Relaxed surfaces of SrCrO4 (I41/a)

Miller indices refer to the conventional cell with roughly a = 5.1 Å, c = 12.2 Å. A slab's termination, or an adsorbate's site, needn't be the most stable one. Unless it was free, the lattice is the bulk crystal's, which may come from another functional.

A (213) slab (12 Cr, 48 O and 12 Sr atoms), relaxed in r2SCAN:
72
Lattice="7.1725 0 0 1.8771 11.4502 0 0 0 27.4754" pbc="T T F"
O 6.749 0.021 7.269
O 5.634 9.051 7.492
O 3.003 0.032 8.119
O 5.538 2.186 8.408
Sr 7.97 9.16 8.488
Cr 6.591 0.931 8.584
Cr 4.8 9.93 8.567
O 3.234 9.443 8.826
O 0.822 1.639 9.098
O 6.905 6.924 9.368
Sr 3.315 1.977 9.537
O 4.815 4.844 9.742
O 7.865 11.354 9.739
O 2.263 4.221 9.882
O 3.043 6.814 9.916
O 5.574 9.754 10.033
Sr 6.976 3.759 10.118
Cr 3.409 5.314 10.399
Cr 7.128 7.157 10.948
O 8.129 8.497 11.065
O 5.048 2.47 11.374
Sr 3.543 8.821 11.389
O 7.756 5.782 11.578
O 3.045 0.594 11.701
O 5.709 7.443 11.737
O 1.12 2.388 11.935
Sr 7.058 10.684 11.998
O 2.461 11.145 12.049
O 3.542 5.291 12.054
Cr 1.618 0.905 12.451
Cr 5.238 2.661 12.992
O 6.275 3.922 13.214
O 5.055 9.695 13.393
O 5.832 1.25 13.578
Sr 1.661 4.45 13.556
O 3.006 7.656 13.705
O 3.831 2.981 13.77
Sr 5.175 6.187 13.919
O 8.177 9.387 13.897
O 1.782 0.942 14.082
O 7.734 6.715 14.261
Cr 1.598 7.976 14.483
Cr 5.219 9.732 15.024
O 3.295 5.346 15.421
O 6.253 10.943 15.427
O 5.717 8.249 15.541
Sr 8.829 11.404 15.477
O 1.128 3.194 15.738
O 3.792 10.044 15.774
O 6.253 4.855 15.897
Sr 3.294 1.817 16.087
O 1.789 8.167 16.101
O 5.88 2.14 16.411
Cr 6.881 3.481 16.527
Cr 3.428 5.323 17.076
O 1.263 0.883 17.443
Sr 7.033 6.878 17.358
O 3.794 3.824 17.559
O 4.574 6.416 17.593
O 2.022 5.793 17.733
O 8.021 10.733 17.737
Sr 3.521 8.66 17.938
O 7.104 3.714 18.107
O 6.015 8.998 18.377
O 3.603 1.194 18.649
Cr 2.036 0.708 18.909
Cr 7.418 9.707 18.892
Sr 6.039 1.477 18.987
O 8.471 8.451 19.067
O 3.834 10.606 19.357
O 1.202 1.586 19.983
O 7.26 10.616 20.206

A (114) slab (10 Cr, 40 O and 10 Sr atoms), relaxed in r2SCAN:
60
Lattice="7.3384 0 0 3.6692 9.583 0 0 0 29.0602" pbc="T T F"
O 7.53 4.376 7.921
O 5.199 5.228 9.209
Cr 6.629 4.327 9.263
Sr 2.589 4.593 9.278
O 7.153 7.722 9.256
O 6.278 2.781 9.602
O 9.751 7.024 9.787
O 3.015 2.268 10.117
Cr 8.402 7.914 10.272
O 8.812 9.475 10.283
O 7.688 4.877 10.42
Sr 4.897 7.496 10.391
O 2.049 0.106 11.434
Cr 2.544 1.679 11.553
O 3.297 4.913 11.708
Sr 6.219 1.544 11.774
O 7.852 7.479 11.787
O 1.269 2.574 12.073
O 3.345 8.639 12.278
O 5.758 3.966 12.356
O 3.782 1.725 12.654
O 5.204 6.508 12.683
Cr 4.561 4.991 12.766
Sr 8.191 5.069 12.802
Cr 10.192 8.379 13.815
Sr 6.548 8.559 13.779
O 9.631 6.85 14.026
O 8.97 9.449 14.12
O 6.86 2.127 14.264
O 4.045 4.584 14.266
O 6.963 6.153 14.794
O 4.148 8.609 14.796
O 2.038 1.287 14.94
O 8.715 3.887 15.034
Cr 8.154 2.358 15.245
Sr 4.46 2.177 15.281
Sr 2.816 5.667 16.258
Cr 6.446 5.745 16.295
O 5.804 4.229 16.377
O 7.225 9.012 16.407
O 5.25 6.77 16.704
O 7.662 2.097 16.782
O 9.738 8.163 16.987
O 3.156 3.258 17.273
Sr 4.789 9.193 17.286
O 7.711 5.823 17.352
Cr 8.463 9.058 17.507
O 5.29 1.048 17.626
O 3.32 5.859 18.641
Sr 6.111 3.241 18.669
O 2.196 1.262 18.778
Cr 2.606 2.822 18.788
O 7.993 8.469 18.943
O 8.596 3.713 19.273
O 4.729 7.955 19.458
O 3.855 3.014 19.804
Sr 8.418 6.144 19.782
Cr 4.378 6.41 19.798
O 5.808 5.508 19.852
O 3.478 6.36 21.139
